Relaxed crystal structures

SrCaU2O8 (R-3m), relaxed in r2SCAN:
{"group": "R-3m", "cell": {"a": 3.898, "c": 36.173}, "sites": [["Sr", "3a", 0, 0, 0], ["Ca", "3b", 0, 0, 0.5], ["U", "6c", 0, 0, 0.2474], ["O", "6c", 0, 0, 0.0721], ["O", "6c", 0, 0, 0.1932], ["O", "6c", 0, 0, 0.302], ["O", "6c", 0, 0, 0.4335]]}

SrCaW2O8 (I-4), relaxed in r2SCAN:
{"group": "I-4", "cell": {"a": 5.342, "c": 11.637}, "sites": [["W", "2a", 0, 0, 0], ["W", "2c", 0, 0.5, 0.25], ["Ca", "2b", 0, 0, 0.5], ["Sr", "2d", 0, 0.5, 0.75], ["O", "8g", 0.236, 0.1537, 0.0827], ["O", "8g", 0.8599, 0.7398, 0.3358]]}

SrCaAlTaO6 (I-4), relaxed in r2SCAN:
{"group": "I-4", "cell": {"a": 5.429, "c": 7.779}, "sites": [["Al", "2a", 0, 0, 0], ["Ta", "2b", 0, 0, 0.5], ["Ca", "2c", 0, 0.5, 0.25], ["Sr", "2d", 0, 0.5, 0.75], ["O", "4e", 0, 0, 0.2456], ["O", "8g", 0.2061, 0.2847, 0.0077]]}

SrCaU2O8 (C2/m), relaxed in r2SCAN:
{"group": "C2/m", "cell": {"a": 12.283, "b": 3.892, "c": 6.755, "beta": 100.49}, "sites": [["Ca", "2a", 0, 0, 0], ["Sr", "2d", 0, 0.5, 0.5], ["U", "4i", 0.2509, 0, 0.7528], ["O", "4i", 0.2074, 0, 0.0697], ["O", "4i", 0.7093, 0, 0.5698], ["O", "4i", 0.0879, 0, 0.7049], ["O", "4i", 0.5858, 0, 0.1873]]}

SrCaU2O8 (P21/m), relaxed in r2SCAN:
{"group": "P2_1/m", "cell": {"a": 13.504, "b": 3.895, "c": 6.448, "beta": 110.52}, "sites": [["Ca", "2e", 0.1211, 0.25, -0.0013], ["Sr", "2e", 0.6283, 0.25, 0.0011], ["U", "2e", 0.3721, 0.25, 0.4965], ["U", "2e", 0.8777, 0.25, 0.5034], ["O", "2e", 0.1903, 0.25, 0.4123], ["O", "2e", 0.0545, 0.25, 0.5877], ["O", "2e", 0.6982, 0.25, 0.4207], ["O", "2e", 0.557, 0.25, 0.58], ["O", "2e", 0.314, 0.25, 0.1721], ["O", "2e", 0.9309, 0.25, 0.8326], ["O", "2e", 0.8265, 0.25, 0.1757], ["O", "2e", 0.4283, 0.25, 0.8201]]}

SrCaU2O8 (R-3m), relaxed in r2SCAN:
{"group": "R-3m", "cell": {"a": 7.793, "c": 36.219}, "sites": [["Ca", "9e", 0.5, 0, 0], ["Sr", "3a", 0, 0, 0], ["Ca", "3b", 0, 0, 0.5], ["Sr", "9d", 0.5, 0, 0.5], ["U", "6c", 0, 0, 0.2518], ["U", "18h", 0.4988, 0.5012, 0.2512], ["O", "6c", 0, 0, 0.0688], ["O", "18h", 0.5003, 0.4997, 0.0677], ["O", "6c", 0, 0, 0.1974], ["O", "18h", 0.4953, 0.5047, 0.1967], ["O", "6c", 0, 0, 0.3061], ["O", "18h", 0.4962, 0.5038, 0.3054], ["O", "6c", 0, 0, 0.4292], ["O", "18h", 0.5001, 0.4999, 0.4292]]}

SrCaU2O8 (C2/m), relaxed in r2SCAN:
{"group": "C2/m", "cell": {"a": 6.748, "b": 11.682, "c": 12.898, "beta": 110.42}, "sites": [["Ca", "4g", 0, 0.3331, 0], ["Sr", "2a", 0, 0, 0], ["Ca", "2c", 0, 0, 0.5], ["Sr", "4h", 0, 0.3335, 0.5], ["U", "4i", 0.5018, 0, 0.2473], ["U", "8j", 0.4965, 0.3332, 0.2474], ["O", "4i", 0.1379, 0, 0.2064], ["O", "8j", 0.1365, 0.3332, 0.2051], ["O", "4i", 0.3982, 0, 0.0844], ["O", "8j", 0.3853, 0.3292, 0.0845], ["O", "4i", 0.6175, 0, 0.4106], ["O", "8j", 0.6019, 0.3383, 0.4106], ["O", "4i", 0.8576, 0, 0.2872], ["O", "8j", 0.8601, 0.3329, 0.2895]]}

SrCaMgSi2O7 (Cmm2), relaxed in r2SCAN:
{"group": "Cmm2", "cell": {"a": 11.349, "b": 11.052, "c": 5.067}, "sites": [["Mg", "4c", 0.25, 0.25, 0], ["Ca", "4e", 0, 0.1653, 0.5166], ["Sr", "4d", 0.3333, 0, 0.501], ["Si", "4e", 0, 0.3561, 0.947], ["Si", "4d", 0.1359, 0, 0.0698], ["O", "2a", 0, 0, 0.1948], ["O", "2b", 0, 0.5, 0.8491], ["O", "4e", 0, 0.351, 0.2629], ["O", "4d", 0.1329, 0, 0.7531], ["O", "8f", 0.1142, 0.3002, 0.7959], ["O", "8f", 0.1938, 0.1176, 0.2109]]}

SrCaU2O8 (C2/m), relaxed in r2SCAN:
{"group": "C2/m", "cell": {"a": 19.862, "b": 3.894, "c": 12.87, "beta": 106.95}, "sites": [["Ca", "2a", 0, 0, 0], ["Ca", "4i", 0.6671, 0, 0.1651], ["Sr", "2c", 0, 0, 0.5], ["Sr", "4i", 0.3341, 0, 0.332], ["U", "4i", 0.1659, 0, 0.9204], ["U", "4i", 0.4978, 0, 0.7559], ["U", "4i", 0.8325, 0, 0.5871], ["O", "4i", 0.0441, 0, 0.8445], ["O", "4i", 0.7125, 0, 0.0066], ["O", "4i", 0.3776, 0, 0.6766], ["O", "4i", 0.3816, 0, 0.1666], ["O", "4i", 0.7131, 0, 0.5026], ["O", "4i", 0.0482, 0, 0.3321], ["O", "4i", 0.1306, 0, 0.0481], ["O", "4i", 0.797, 0, 0.2055], ["O", "4i", 0.4661, 0, 0.3713], ["O", "4i", 0.1304, 0, 0.5391], ["O", "4i", 0.797, 0, 0.715], ["O", "4i", 0.4612, 0, 0.8825]]}

SrCaU2O8 (C2/m), relaxed in r2SCAN:
{"group": "C2/m", "cell": {"a": 6.748, "b": 19.483, "c": 12.884, "beta": 110.44}, "sites": [["Ca", "4g", 0, 0.2008, 0], ["Ca", "4g", 0, 0.3993, 0], ["Sr", "2a", 0, 0, 0], ["Ca", "2c", 0, 0, 0.5], ["Sr", "4h", 0, 0.1992, 0.5], ["Sr", "4h", 0, 0.4006, 0.5], ["U", "4i", 0.5003, 0, 0.2463], ["U", "8j", 0.4961, 0.2, 0.2439], ["U", "8j", 0.4959, 0.3999, 0.2462], ["O", "4i", 0.136, 0, 0.2057], ["O", "8j", 0.1366, 0.2008, 0.2023], ["O", "8j", 0.1339, 0.3997, 0.2026], ["O", "4i", 0.3967, 0, 0.0836], ["O", "8j", 0.3873, 0.1999, 0.0808], ["O", "8j", 0.3854, 0.3974, 0.0836], ["O", "4i", 0.6162, 0, 0.41], ["O", "8j", 0.6046, 0.2002, 0.4071], ["O", "8j", 0.6017, 0.4032, 0.4099], ["O", "4i", 0.8553, 0, 0.2861], ["O", "8j", 0.8598, 0.1992, 0.2868], ["O", "8j", 0.8572, 0.3999, 0.2871]]}

SrCaSiB2O7 (Cmm2), relaxed in HSEsol:
{"group": "Cmm2", "cell": {"a": 10.124, "b": 10.015, "c": 4.907}, "sites": [["Si", "4c", 0.25, 0.25, 0], ["Ca", "4e", 0, 0.1592, 0.5188], ["Sr", "4d", 0.3388, 0, 0.4961], ["B", "4e", 0, 0.3642, 0.9715], ["B", "4d", 0.1298, 0, 0.0416], ["O", "2a", 0, 0, 0.1682], ["O", "2b", 0, 0.5, 0.8694], ["O", "4e", 0, 0.3465, 0.2495], ["O", "4d", 0.1368, 0, 0.7602], ["O", "8f", 0.1215, 0.2981, 0.8208], ["O", "8f", 0.1989, 0.1226, 0.1789]]}

SrCaU2O8 (P2/m), relaxed in r2SCAN:
{"group": "P2/m", "cell": {"a": 20.301, "b": 3.888, "c": 7.54, "beta": 126.85}, "sites": [["Ca", "1a", 0, 0, 0], ["Ca", "2n", 0.8366, 0.5, 0.0083], ["Sr", "1e", 0.5, 0.5, 0], ["Sr", "2m", 0.6699, 0, 0.0082], ["U", "1c", 0, 0, 0.5], ["U", "1h", 0.5, 0.5, 0.5], ["U", "2n", 0.8372, 0.5, 0.5135], ["U", "2m", 0.6704, 0, 0.5125], ["O", "2m", 0.0885, 0, 0.4022], ["O", "2n", 0.9268, 0.5, 0.4198], ["O", "2m", 0.7635, 0, 0.4307], ["O", "2n", 0.5963, 0.5, 0.4283], ["O", "2m", 0.4254, 0, 0.4144], ["O", "2n", 0.255, 0.5, 0.4018], ["O", "2m", 0.9259, 0, 0.1723], ["O", "2n", 0.7666, 0.5, 0.1871], ["O", "2m", 0.598, 0, 0.1869], ["O", "2n", 0.4286, 0.5, 0.1754], ["O", "2m", 0.2555, 0, 0.1612], ["O", "2n", 0.0906, 0.5, 0.1593]]}
